Relaxed crystal structures

SnOBr2 (Immm), relaxed in r2SCAN+rVV10:
{"group": "Immm", "cell": {"a": 3.847, "b": 3.863, "c": 12.857}, "sites": [["Sn", "2a", 0, 0, 0], ["O", "2d", 0.5, 0, 0.5], ["Br", "4j", 0.5, 0, 0.1471]]}

TlOBr (R-3m), relaxed in r2SCAN+rVV10:
{"group": "R-3m", "cell": {"a": 3.78, "c": 29.721}, "sites": [["Tl", "6c", 0, 0, 0.3831], ["O", "6c", 0, 0, 0.3034], ["Br", "6c", 0, 0, 0.1142]]}

Cd2OBr2 (I-4m2), relaxed in r2SCAN:
{"group": "I-4m2", "cell": {"a": 3.922, "c": 17.105}, "sites": [["O", "2a", 0, 0, 0], ["Cd", "4f", 0, 0.5, 0.0616], ["Br", "4e", 0, 0, 0.3382]]}

TlOBr (C2/m), relaxed in r2SCAN+rVV10:
{"group": "C2/m", "cell": {"a": 12.724, "b": 3.776, "c": 10.533, "beta": 95.35}, "sites": [["Tl", "4i", 0.8638, 0, 0.0471], ["Tl", "4i", 0.5858, 0, 0.2322], ["O", "4i", 0.0319, 0, 0.1267], ["O", "4i", 0.6869, 0, 0.0654], ["Br", "4i", 0.3643, 0, 0.2637], ["Br", "4i", 0.1319, 0, 0.4202]]}
